Relaxed structures: Fm-3m ZrB12(110) on Pnnm RuSb2(110)

3 cells of ZrB12(110) on 4 of RuSb2(110), with [1-1-2] along [1-10]; the film is strained by +0.1% and −0.9% in the plane and +0.2% along its normal. The learned potential PET-MAD placed the film on the substrate, for up to three pairs of terminations. DFT then relaxed up to 6 Å on each side of the interface, with the rest of the substrate held and the rest of the film rigid, and the same atoms of each slab alone.

The interface (144 B, 40 Ru, 80 Sb and 12 Zr atoms), relaxed in r2SCAN+rVV10:
276
Lattice="0 8.9645 0 -12.8049 0 0 0 0 46.08" pbc="T T F"
Sb -9.603 3.891 6.935
Sb -6.402 3.891 6.935
Sb -3.2 3.891 6.935
Sb 0.001 3.891 6.935
Sb -11.202 8.887 7.879
Sb -8.001 8.887 7.879
Sb -4.799 8.887 7.879
Sb -1.598 8.887 7.879
Ru -11.205 2.451 8.564
Ru -8.003 2.451 8.564
Ru -4.802 2.451 8.564
Ru -1.601 2.451 8.564
Ru -9.603 6.933 8.652
Ru -6.402 6.933 8.652
Ru -3.201 6.933 8.652
Ru 0 6.933 8.652
Sb -11.201 4.994 9.461
Sb -8 4.994 9.461
Sb -4.798 4.994 9.461
Sb -1.597 4.994 9.461
Sb -12.803 1.89 10.626
Sb -9.602 1.89 10.626
Sb -6.401 1.89 10.626
Sb -3.199 1.89 10.626
Sb -9.603 8.002 11.023
Sb -6.402 8.002 11.023
Sb -3.201 8.002 11.023
Sb 0 8.002 11.023
Sb -11.204 4.89 12.292
Sb -8.003 4.89 12.292
Sb -4.802 4.89 12.292
Sb -1.601 4.89 12.292
Ru -9.604 2.922 13.077
Ru -6.403 2.922 13.077
Ru -3.201 2.922 13.077
Ru 0 2.922 13.077
Ru -11.204 7.405 13.077
Ru -8.003 7.405 13.077
Ru -4.802 7.405 13.077
Ru -1.601 7.405 13.077
Sb -11.204 0.955 13.862
Sb -8.003 0.955 13.862
Sb -4.802 0.955 13.862
Sb -1.601 0.955 13.862
Sb -9.604 6.853 15.123
Sb -6.403 6.853 15.123
Sb -3.201 6.853 15.123
Sb 0 6.853 15.123
Sb -9.604 3.994 15.483
Sb -6.403 3.994 15.483
Sb -3.201 3.994 15.483
Sb 0 3.994 15.483
Sb -11.204 0.928 16.744
Sb -8.003 0.928 16.744
Sb -4.802 0.928 16.744
Sb -1.601 0.928 16.744
Ru -11.204 3.442 17.529
Ru -8.003 3.442 17.529
Ru -4.802 3.442 17.529
Ru -1.601 3.442 17.529
Ru -9.604 7.925 17.529
Ru -6.403 7.925 17.529
Ru -3.201 7.925 17.529
Ru 0 7.925 17.529
Sb -11.204 5.957 18.314
Sb -8.003 5.957 18.314
Sb -4.802 5.957 18.314
Sb -1.601 5.957 18.314
Sb -9.604 2.891 19.575
Sb -6.403 2.891 19.575
Sb -3.201 2.891 19.575
Sb 0 2.891 19.575
Sb -9.604 0.032 19.935
Sb -6.403 0.032 19.935
Sb -3.201 0.032 19.935
Sb 0 0.032 19.935
Sb -11.204 5.93 21.196
Sb -8.003 5.93 21.196
Sb -4.802 5.93 21.196
Sb -1.601 5.93 21.196
Ru -9.604 3.962 21.981
Ru -6.403 3.962 21.981
Ru -3.201 3.962 21.981
Ru 0 3.962 21.981
Ru -11.204 8.445 21.981
Ru -8.003 8.445 21.981
Ru -4.802 8.445 21.981
Ru -1.601 8.445 21.981
Sb -11.204 1.994 22.766
Sb -8.003 1.994 22.766
Sb -4.802 1.994 22.766
Sb -1.601 1.994 22.766
Sb -9.602 7.862 24.037
Sb -0.009 7.851 24.039
Sb -3.198 7.848 24.061
Sb -6.399 7.898 24.062
Sb -9.595 5.01 24.368
Sb -6.364 5.045 24.375
Sb -3.219 4.978 24.436
Sb -0.027 4.996 24.394
Sb -11.221 1.866 25.64
Sb -8.053 1.902 25.555
Sb -4.738 1.877 25.581
Sb -1.586 1.85 25.638
Ru -7.96 4.414 26.306
Ru -6.414 0.062 26.38
Ru -11.207 4.425 26.363
Ru -1.612 4.353 26.441
Ru -0.013 8.847 26.388
Ru -9.611 8.891 26.375
Ru -3.174 8.861 26.435
Ru -4.836 4.348 26.453
Sb -11.21 6.961 27.413
Sb -4.848 7.008 27.392
Sb -1.577 6.869 27.479
Sb -7.954 7.13 27.57
Sb -6.531 2.929 28.046
Sb -9.502 4.069 28.205
Sb -3.247 3.482 28.327
Sb -12.758 3.567 28.262
B -3.86 0.22 29.642
B -4.567 7.695 29.627
B -2.88 1.541 29.662
B -11.353 7.246 29.767
B -8.117 7.6 29.931
B -12.558 1.976 29.989
B -7.072 4.044 30.015
B -0.113 4.956 30.039
B -1.296 6.327 29.965
B -0.195 7.829 30.027
B -8.691 1.907 30.138
B -3.844 4.601 30.126
B -9.789 3.202 30.206
B -8.728 4.751 30.238
B -5.447 0.202 30.321
B -4.468 6.259 30.548
B -9.868 7.657 30.54
B -8.583 0.304 30.571
B -1.428 1.698 30.571
B -0.169 0.426 30.74
B -4.444 1.503 30.737
B -5.578 4.597 30.664
B -12.542 6.394 30.805
B -6.922 8.497 30.825
B -11.266 2.653 30.859
B -0.008 3.523 30.899
B -2.761 5.716 30.881
B -8.732 6.312 30.943
B -8.29 3.306 30.997
B -4.402 3.287 31.135
B -11.386 1.018 31.447
B -2.816 4.018 31.52
B -7.107 6.898 31.514
B -9.992 0.049 31.579
B -1.449 3.034 31.685
B -5.681 5.959 31.753
Zr -6.51 1.926 31.904
Zr -10.735 4.932 31.917
Zr -1.863 7.879 31.869
B -4.07 6.578 32.323
B -1.426 1.366 32.383
B -9.901 7.383 32.405
B -8.537 0.474 32.512
B -4.38 0.731 32.479
B -5.59 4.318 32.464
B -12.722 6.446 32.538
B -12.711 0.487 32.552
B -11.376 2.443 32.606
B -8.464 3.436 32.647
B -0.023 3.486 32.648
B -8.431 6.45 32.649
B -7.087 8.39 32.596
B -2.811 5.379 32.651
B -3.994 3.649 32.79
B -4.056 8.099 33.206
B -2.818 0.843 33.274
B -9.965 2.928 33.448
B -6.978 3.959 33.424
B -4.389 5.204 33.445
B -1.397 5.925 33.442
B -11.26 6.968 33.391
B -12.687 7.991 33.423
B -5.673 8.878 33.432
B -8.534 1.888 33.456
B -0.062 1.981 33.466
B -4.055 2.118 33.538
B -12.762 4.935 33.465
B -8.419 4.99 33.471
B -8.557 7.963 33.469
B -5.636 1.502 34.222
B -7.052 2.448 34.298
B -9.93 4.488 34.285
B -11.304 5.464 34.316
B -1.378 7.477 34.281
B -2.755 8.431 34.324
Zr -10.72 0.536 34.424
Zr -2.028 3.564 34.495
Zr -6.501 6.531 34.496
B -5.664 0.021 35.223
B -2.79 1.018 35.219
B -12.796 2.021 35.171
B -8.507 1.973 35.217
B -4.25 2.002 35.22
B -9.932 3.009 35.223
B -7.058 4.006 35.219
B -12.775 4.961 35.217
B -8.518 4.99 35.22
B -4.26 5.009 35.171
B -1.395 5.997 35.223
B -11.327 6.995 35.219
B -4.239 7.949 35.217
B -12.787 7.978 35.22
B -8.528 7.997 35.171
B -0.017 0.479 36.023
B -11.339 2.556 36.022
B -4.286 3.467 36.023
B -2.802 5.544 36.022
B -8.554 6.455 36.023
B -7.071 8.532 36.022
B -8.514 0.555 36.103
B -1.438 1.501 36.093
B -12.783 3.544 36.103
B -5.706 4.489 36.093
B -4.246 6.532 36.103
B -9.975 7.478 36.093
B -4.181 0.468 36.158
B -8.45 3.456 36.158
B -12.718 6.444 36.158
Zr -6.33 1.989 36.707
Zr -10.598 4.978 36.707
Zr -2.062 7.966 36.707
B -10.034 0.088 36.867
B -11.43 1.056 36.92
B -1.498 3.076 36.867
B -2.893 4.044 36.92
B -5.766 6.064 36.867
B -7.161 7.032 36.92
B -0.124 0.463 37.776
B -11.368 2.664 37.775
B -4.392 3.451 37.776
B -2.832 5.652 37.775
B -8.66 6.439 37.776
B -7.1 8.64 37.775
B -4.031 0.356 37.883
B -8.299 3.344 37.883
B -12.568 6.332 37.883
B -8.729 0.441 37.954
B -1.404 1.724 37.95
B -0.193 3.43 37.954
B -5.673 4.712 37.95
B -4.461 6.418 37.954
B -9.941 7.701 37.95
B -12.637 1.905 38.645
B -4.101 4.893 38.645
B -8.369 7.881 38.645
B -5.704 0.097 38.725
B -4.338 2.007 38.731
B -9.972 3.085 38.725
B -8.607 4.995 38.731
B -1.435 6.073 38.725
B -0.07 7.983 38.731
B -2.844 1.259 38.816
B -8.765 1.938 38.831
B -7.112 4.247 38.816
B -0.228 4.926 38.831
B -11.38 7.235 38.816
B -4.496 7.914 38.831
Zr -10.819 0.633 39.196
B -7.234 2.589 39.182
Zr -2.283 3.621 39.196
B -11.502 5.577 39.182
Zr -6.551 6.609 39.196
B -2.965 8.565 39.182
B -5.894 1.674 39.274
B -10.162 4.662 39.274
B -1.625 7.65 39.274

The strained slab of Fm-3m ZrB12(110) alone (144 B and 12 Zr atoms), relaxed in r2SCAN+rVV10:
156
Lattice="0 8.9645 0 -12.8049 0 0 0 0 23.04" pbc="T T F"
B -3.977 0.199 6.629
B -4.64 7.732 6.831
B -2.805 1.177 7.022
B -9.77 3.262 7.03
B -8.777 4.655 6.997
B -1.292 6.263 7.001
B -0.235 7.65 6.983
B -7.19 4.278 7.124
B -0.413 4.907 7.088
B -11.476 7.199 7.12
B -5.488 0.196 7.204
B -12.434 1.726 7.18
B -8.773 1.927 7.17
B -3.919 4.59 7.255
B -8.217 7.668 7.28
B -1.333 1.696 7.534
B -4.521 6.206 7.485
B -0.155 3.336 7.568
B -5.607 4.613 7.609
B -8.506 0.386 7.683
B -9.93 7.412 7.673
B -0.153 0.279 7.801
B -11.231 2.672 7.78
B -2.775 5.668 7.849
B -8.624 6.162 7.794
B -6.875 8.481 7.811
B -4.443 1.423 7.881
B -8.303 3.307 7.982
B -12.621 6.262 7.992
B -4.441 3.211 8.079
B -11.367 0.97 8.374
B -2.82 3.947 8.486
B -9.988 8.934 8.504
B -7.107 6.867 8.574
B -1.429 2.975 8.685
Zr -6.627 1.881 8.821
B -5.662 5.923 8.803
Zr -10.591 4.941 8.864
Zr -1.795 7.738 8.867
B -1.407 1.291 9.348
B -4.042 6.578 9.268
B -5.603 4.257 9.44
B -12.728 3.459 9.477
B -12.664 0.446 9.578
B -8.601 0.405 9.575
B -4.428 0.818 9.558
B -11.341 2.365 9.579
B -8.46 3.367 9.647
B -2.827 5.321 9.645
B -8.507 6.371 9.605
B -9.931 7.458 9.55
B -7.067 8.39 9.608
B -12.706 6.378 9.655
B -3.974 3.64 9.779
B -2.821 0.763 10.241
B -4.019 8.13 10.16
B -0.057 1.968 10.406
B -9.964 2.883 10.439
B -6.981 3.922 10.419
B -8.443 4.928 10.447
B -4.435 5.208 10.38
B -5.651 8.826 10.442
B -8.558 1.828 10.48
B -12.741 4.836 10.452
B -1.39 5.819 10.472
B -11.256 6.964 10.464
B -8.492 7.878 10.466
B -12.683 7.96 10.452
B -3.964 2.117 10.589
B -5.582 1.46 11.149
B -7.038 2.399 11.265
B -9.937 4.443 11.279
B -11.306 5.417 11.304
B -1.36 7.418 11.271
B -2.739 8.377 11.316
Zr -10.619 0.446 11.448
Zr -6.527 6.469 11.51
Zr -2.045 3.547 11.55
B -2.778 0.972 12.222
B -8.496 1.926 12.221
B -12.785 1.974 12.175
B -4.238 1.956 12.224
B -9.921 2.962 12.227
B -7.047 3.96 12.222
B -12.764 4.915 12.221
B -8.507 4.944 12.224
B -4.248 4.963 12.175
B -1.384 5.95 12.227
B -11.315 6.948 12.222
B -12.775 7.932 12.224
B -4.227 7.903 12.221
B -8.516 7.951 12.175
B -5.652 8.939 12.227
B -0.006 0.432 13.026
B -11.327 2.509 13.026
B -4.274 3.42 13.026
B -2.791 5.498 13.026
B -8.543 6.409 13.026
B -7.059 8.486 13.026
B -8.503 0.509 13.107
B -1.427 1.455 13.097
B -12.771 3.497 13.107
B -5.695 4.443 13.097
B -4.235 6.486 13.107
B -9.963 7.431 13.097
B -4.17 0.422 13.161
B -8.438 3.41 13.161
B -12.707 6.398 13.161
Zr -6.319 1.943 13.711
Zr -10.587 4.931 13.711
Zr -2.05 7.919 13.711
B -10.023 0.042 13.871
B -11.418 1.009 13.924
B -1.486 3.03 13.871
B -2.882 3.997 13.924
B -5.755 6.018 13.871
B -7.15 6.986 13.924
B -0.112 0.416 14.78
B -11.357 2.618 14.779
B -4.381 3.405 14.78
B -2.82 5.606 14.779
B -8.649 6.393 14.78
B -7.089 8.594 14.779
B -4.019 0.31 14.886
B -8.288 3.298 14.886
B -12.556 6.286 14.886
B -8.718 0.395 14.957
B -1.393 1.678 14.954
B -0.181 3.383 14.957
B -5.661 4.666 14.954
B -4.449 6.371 14.957
B -9.93 7.654 14.954
B -12.626 1.858 15.649
B -4.089 4.846 15.649
B -8.357 7.835 15.649
B -5.692 0.05 15.729
B -4.327 1.96 15.735
B -9.96 3.038 15.729
B -8.595 4.949 15.735
B -1.424 6.027 15.729
B -0.058 7.937 15.735
B -2.832 1.212 15.819
B -8.753 1.892 15.834
B -7.101 4.2 15.819
B -0.216 4.88 15.834
B -11.369 7.189 15.819
B -4.485 7.868 15.834
Zr -10.808 0.587 16.2
B -7.222 2.542 16.186
Zr -2.271 3.575 16.2
B -11.491 5.53 16.186
Zr -6.539 6.563 16.2
B -2.954 8.519 16.186
B -5.882 1.627 16.277
B -10.15 4.616 16.277
B -1.614 7.604 16.277

The interface (144 B, 40 Ru, 80 Sb and 12 Zr atoms), relaxed in r2SCAN+rVV10:
276
Lattice="0 8.9645 0 -12.8049 0 0 0 0 46.08" pbc="T T F"
Sb -9.603 3.891 7.083
Sb -6.402 3.891 7.083
Sb -3.2 3.891 7.083
Sb 0.001 3.891 7.083
Sb -11.202 8.887 8.027
Sb -8.001 8.887 8.027
Sb -4.799 8.887 8.027
Sb -1.598 8.887 8.027
Ru -11.205 2.451 8.713
Ru -8.003 2.451 8.713
Ru -4.802 2.451 8.713
Ru -1.601 2.451 8.713
Ru -9.603 6.933 8.8
Ru -6.402 6.933 8.8
Ru -3.201 6.933 8.8
Ru 0 6.933 8.8
Sb -11.201 4.994 9.609
Sb -8 4.994 9.609
Sb -4.798 4.994 9.609
Sb -1.597 4.994 9.609
Sb -12.803 1.89 10.774
Sb -9.602 1.89 10.774
Sb -6.401 1.89 10.774
Sb -3.199 1.89 10.774
Sb -9.603 8.002 11.171
Sb -6.402 8.002 11.171
Sb -3.201 8.002 11.171
Sb 0 8.002 11.171
Sb -11.204 4.89 12.44
Sb -8.003 4.89 12.44
Sb -4.802 4.89 12.44
Sb -1.601 4.89 12.44
Ru -9.604 2.922 13.225
Ru -6.403 2.922 13.225
Ru -3.201 2.922 13.225
Ru 0 2.922 13.225
Ru -11.204 7.405 13.225
Ru -8.003 7.405 13.225
Ru -4.802 7.405 13.225
Ru -1.601 7.405 13.225
Sb -11.204 0.955 14.01
Sb -8.003 0.955 14.01
Sb -4.802 0.955 14.01
Sb -1.601 0.955 14.01
Sb -9.604 6.853 15.271
Sb -6.403 6.853 15.271
Sb -3.201 6.853 15.271
Sb 0 6.853 15.271
Sb -9.604 3.994 15.631
Sb -6.403 3.994 15.631
Sb -3.201 3.994 15.631
Sb 0 3.994 15.631
Sb -11.204 0.928 16.892
Sb -8.003 0.928 16.892
Sb -4.802 0.928 16.892
Sb -1.601 0.928 16.892
Ru -11.204 3.442 17.677
Ru -8.003 3.442 17.677
Ru -4.802 3.442 17.677
Ru -1.601 3.442 17.677
Ru -9.604 7.925 17.677
Ru -6.403 7.925 17.677
Ru -3.201 7.925 17.677
Ru 0 7.925 17.677
Sb -11.204 5.957 18.462
Sb -8.003 5.957 18.462
Sb -4.802 5.957 18.462
Sb -1.601 5.957 18.462
Sb -9.604 2.891 19.723
Sb -6.403 2.891 19.723
Sb -3.201 2.891 19.723
Sb 0 2.891 19.723
Sb -9.604 0.032 20.083
Sb -6.403 0.032 20.083
Sb -3.201 0.032 20.083
Sb 0 0.032 20.083
Sb -11.204 5.93 21.344
Sb -8.003 5.93 21.344
Sb -4.802 5.93 21.344
Sb -1.601 5.93 21.344
Ru -9.604 3.962 22.129
Ru -6.403 3.962 22.129
Ru -3.201 3.962 22.129
Ru 0 3.962 22.129
Ru -11.204 8.445 22.129
Ru -8.003 8.445 22.129
Ru -4.802 8.445 22.129
Ru -1.601 8.445 22.129
Sb -11.204 1.994 22.914
Sb -8.003 1.994 22.914
Sb -4.802 1.994 22.914
Sb -1.601 1.994 22.914
Sb -12.801 7.869 24.19
Sb -9.594 7.89 24.245
Sb -3.215 7.89 24.209
Sb -6.4 7.876 24.259
Sb -12.783 5.03 24.516
Sb -9.544 5.027 24.539
Sb -6.402 4.997 24.619
Sb -3.286 5.037 24.564
Sb -8.005 1.807 25.652
Sb -11.312 1.905 25.691
Sb -4.771 1.886 25.733
Sb -1.563 1.931 25.754
Ru -1.635 4.532 26.44
Ru -11.153 4.441 26.494
Ru -3.155 0.006 26.568
Ru -8.011 4.287 26.573
Ru 0.001 8.897 26.562
Ru -6.353 0.033 26.667
Ru -9.699 0.104 26.665
Ru -4.872 4.345 26.777
Sb -11.158 6.964 27.417
Sb -1.617 6.974 27.423
Sb -7.821 6.784 27.748
Sb -4.754 7.153 27.738
Sb -9.679 2.684 28.07
Sb -6.508 2.85 28.208
Sb -3.07 3.21 28.233
Sb -12.787 4.028 28.363
B -6.043 0.95 29.456
B -4.574 0.102 29.629
B -1.619 6.96 29.713
Zr -9.544 8.129 29.842
Zr -5.174 5.017 29.874
B -0.227 6.039 29.92
Zr -1.064 1.93 29.998
B -10.173 4.097 30.035
B -8.793 3.136 30.173
B -11.503 6.719 30.208
B -7.523 6.695 30.245
B -4.626 7.358 30.238
B -3.108 0.593 30.314
B -7.415 0.633 30.435
B -11.872 0.696 30.393
B -8.901 1.451 30.44
B -7.237 3.704 30.399
B -10.184 5.702 30.369
B -3.129 6.513 30.426
B -6.021 2.473 30.537
B -3.245 3.583 30.48
B -1.777 8.511 30.467
B -11.667 3.546 30.607
B -0.359 4.433 30.56
B -7.265 5.24 31.171
B -11.809 5.267 31.228
B -6.056 6.926 31.163
B -11.594 8.174 31.192
B -10.393 0.96 31.257
B -3.149 2.031 31.313
B -7.624 2.254 31.321
B -1.783 3.974 31.343
B -8.843 6.123 31.282
B -7.409 8.128 31.29
B -3.367 8.108 31.265
B -0.378 0.002 31.371
B -11.737 2.098 31.407
B -4.635 2.985 31.36
B -3.17 5.091 31.351
B -4.623 4.566 32.246
B -8.871 7.618 32.248
B -0.381 1.561 32.296
B -1.762 2.518 32.318
B -5.964 5.564 32.257
Zr -1.236 6.564 32.282
B -10.268 8.525 32.283
Zr -5.335 0.659 32.382
Zr -9.706 3.537 32.436
B -7.563 2.175 33.018
B -11.777 5.141 32.964
B -7.479 5.096 33.029
B -6.042 7.124 33.046
B -11.786 8.034 33.045
B -3.299 8.08 32.977
B -0.419 0.056 33.145
B -10.336 1.113 33.093
B -3.256 2.05 33.099
B -4.683 3.067 33.146
B -1.78 4.087 33.119
B -3.22 5.102 33.139
B -8.925 6.068 33.065
B -7.449 8.143 33.087
B -11.765 2.118 33.169
B -7.47 0.634 33.905
B -3.249 0.622 33.922
B -8.966 1.584 33.928
B -6.088 2.608 33.928
B -11.769 3.601 33.926
B -7.503 3.681 33.918
B -0.409 4.611 33.904
B -10.325 5.588 33.897
B -11.771 6.624 33.912
B -3.229 6.577 33.924
B -4.699 7.57 33.922
B -1.821 8.551 33.916
B -11.764 0.575 34.023
B -3.221 3.572 34.026
B -7.49 6.61 33.985
B -4.667 0.129 34.822
B -6.046 1.086 34.822
Zr -1.089 2.1 34.82
B -8.935 3.117 34.822
B -10.314 4.074 34.822
Zr -5.357 5.088 34.82
B -0.399 6.106 34.822
B -1.778 7.062 34.822
Zr -9.626 8.076 34.82
B -11.771 0.613 35.698
B -7.485 0.596 35.714
B -3.204 0.671 35.693
B -8.963 1.56 35.69
B -6.059 2.601 35.714
B -11.753 3.585 35.714
B -3.235 3.601 35.698
B -7.472 3.66 35.693
B -0.426 4.548 35.69
B -10.327 5.589 35.714
B -11.74 6.648 35.693
B -7.503 6.589 35.698
B -3.216 6.573 35.714
B -4.695 7.537 35.69
B -1.79 8.577 35.714
B -7.575 2.161 36.549
B -11.843 5.149 36.549
B -3.307 8.138 36.549
B -0.397 0.058 36.556
B -10.303 1.085 36.603
B -11.715 2.136 36.561
B -3.201 2.076 36.62
B -4.665 3.046 36.556
B -1.767 4.073 36.603
B -7.47 5.064 36.62
B -3.179 5.125 36.561
B -8.934 6.035 36.556
B -6.035 7.061 36.603
B -11.738 8.053 36.62
B -7.447 8.113 36.561
Zr -5.34 0.584 37.202
Zr -9.608 3.572 37.202
Zr -1.071 6.561 37.202
B -1.685 2.513 37.455
B -5.953 5.502 37.455
B -10.221 8.49 37.455
B -0.292 1.545 37.632
B -4.56 4.533 37.632
B -8.828 7.522 37.632
B -11.584 2.284 38.323
B -7.766 2.317 38.261
B -4.736 2.859 38.311
B -12.034 5.305 38.261
B -3.047 5.272 38.323
B -9.005 5.848 38.311
B -7.315 8.26 38.323
B -3.497 8.293 38.261
B -0.468 8.836 38.311
B -10.419 0.86 38.561
B -2.992 2.276 38.587
B -1.882 3.848 38.561
B -7.26 5.264 38.587
B -6.15 6.836 38.561
B -11.528 8.252 38.587
B -8.855 1.22 38.944
B -0.318 4.208 38.944
B -4.586 7.196 38.944
B -2.773 0.697 38.97
B -12.102 0.856 38.984
B -7.197 0.88 39.011
B -6.21 2.232 39.012
B -7.041 3.685 38.97
B -3.566 3.844 38.984
B -11.465 3.869 39.011
B -10.479 5.22 39.012
B -11.309 6.673 38.97
B -7.834 6.832 38.984
B -2.929 6.857 39.011
B -1.942 8.208 39.012

The strained slab of Fm-3m ZrB12(110) alone (144 B and 12 Zr atoms), relaxed in r2SCAN+rVV10:
156
Lattice="0 8.9645 0 -12.8049 0 0 0 0 22.4" pbc="T T F"
B -5.912 0.69 6.637
B -10.18 3.678 6.637
B -1.643 6.666 6.637
Zr -0.946 1.839 6.661
B -8.759 2.935 6.741
Zr -5.214 4.827 6.661
B -0.223 5.923 6.741
Zr -9.482 7.815 6.661
B -4.491 8.911 6.741
B -2.966 0.517 7.04
B -7.234 3.505 7.04
B -11.503 6.493 7.04
B -7.458 0.485 7.114
B -11.905 0.574 7.135
B -8.924 1.252 7.081
B -11.726 3.473 7.114
B -3.368 3.562 7.135
B -0.387 4.24 7.081
B -3.189 6.462 7.114
B -7.636 6.55 7.135
B -4.655 7.228 7.081
B -6.044 2.35 7.262
B -10.312 5.339 7.262
B -1.776 8.327 7.262
B -10.379 0.764 7.934
B -3.018 2.068 7.934
B -1.842 3.753 7.934
B -7.286 5.056 7.934
B -6.111 6.741 7.934
B -11.554 8.044 7.934
B -7.683 2.116 8.005
B -11.951 5.104 8.005
B -3.414 8.093 8.005
B -11.643 2.016 8.082
B -4.623 2.827 8.123
B -3.106 5.004 8.082
B -8.891 5.815 8.123
B -7.375 7.992 8.082
B -0.354 8.803 8.123
B -0.321 1.44 8.946
B -4.589 4.428 8.946
B -8.857 7.416 8.946
B -1.704 2.403 9.011
B -5.972 5.391 9.011
B -10.24 8.379 9.011
Zr -5.391 0.541 9.184
Zr -9.659 3.529 9.184
Zr -1.123 6.517 9.184
B -7.548 2.021 9.73
B -11.816 5.009 9.73
B -3.279 7.997 9.73
B -10.305 0.985 9.805
B -3.223 1.959 9.796
B -1.768 3.973 9.805
B -7.492 4.947 9.796
B -6.037 6.961 9.805
B -11.76 7.935 9.796
B -11.725 2.017 9.853
B -4.666 2.954 9.893
B -3.189 5.005 9.853
B -8.934 5.942 9.893
B -7.457 7.993 9.853
B -0.398 8.931 9.893
B -7.489 0.493 10.665
B -3.243 0.539 10.665
B -8.961 1.477 10.665
B -6.079 2.484 10.671
B -11.757 3.481 10.665
B -7.512 3.527 10.665
B -0.425 4.465 10.665
B -10.348 5.472 10.671
B -11.78 6.516 10.665
B -3.221 6.47 10.665
B -4.693 7.453 10.665
B -1.811 8.46 10.671
B -11.749 0.486 10.761
B -3.212 3.475 10.761
B -7.481 6.463 10.761
B -4.672 0.01 11.573
B -6.051 0.966 11.573
Zr -1.094 1.98 11.571
B -8.94 2.998 11.573
B -10.319 3.954 11.573
Zr -5.362 4.969 11.571
B -0.403 5.986 11.573
B -1.782 6.943 11.573
Zr -9.63 7.957 11.571
B -3.208 0.552 12.445
B -8.968 1.441 12.442
B -7.477 3.54 12.445
B -0.431 4.429 12.442
B -11.745 6.529 12.445
B -4.699 7.417 12.442
B -11.776 0.494 12.45
B -7.489 0.477 12.465
B -6.063 2.482 12.466
B -11.758 3.465 12.465
B -3.239 3.482 12.45
B -10.332 5.47 12.466
B -7.508 6.47 12.45
B -3.221 6.454 12.465
B -1.795 8.458 12.466
B -11.72 2.017 13.313
B -7.58 2.042 13.3
B -4.67 2.927 13.308
B -11.848 5.03 13.3
B -3.183 5.005 13.313
B -8.938 5.915 13.308
B -7.452 7.993 13.313
B -3.311 8.018 13.3
B -0.402 8.903 13.308
B -10.308 0.965 13.355
B -3.206 1.957 13.371
B -1.772 3.954 13.355
B -7.474 4.945 13.371
B -6.04 6.942 13.355
B -11.743 7.933 13.371
Zr -5.344 0.465 13.954
Zr -9.613 3.453 13.954
Zr -1.076 6.441 13.954
B -1.69 2.394 14.206
B -5.958 5.382 14.206
B -10.226 8.37 14.206
B -0.296 1.426 14.384
B -4.565 4.414 14.384
B -8.833 7.402 14.384
B -7.77 2.197 15.012
B -12.039 5.185 15.012
B -3.502 8.174 15.012
B -11.588 2.164 15.074
B -4.741 2.74 15.062
B -3.052 5.153 15.074
B -9.009 5.728 15.062
B -7.32 8.141 15.074
B -0.473 8.716 15.062
B -10.423 0.74 15.312
B -2.997 2.156 15.339
B -1.887 3.728 15.312
B -7.265 5.145 15.339
B -6.155 6.717 15.312
B -11.533 8.133 15.339
B -2.777 0.578 15.722
B -12.107 0.737 15.736
B -8.859 1.1 15.696
B -7.046 3.566 15.722
B -3.57 3.725 15.736
B -0.323 4.089 15.696
B -11.314 6.554 15.722
B -7.839 6.713 15.736
B -4.591 7.077 15.696
B -7.202 0.761 15.763
B -6.215 2.112 15.764
B -11.47 3.749 15.763
B -10.483 5.1 15.764
B -2.933 6.738 15.763
B -1.947 8.089 15.764
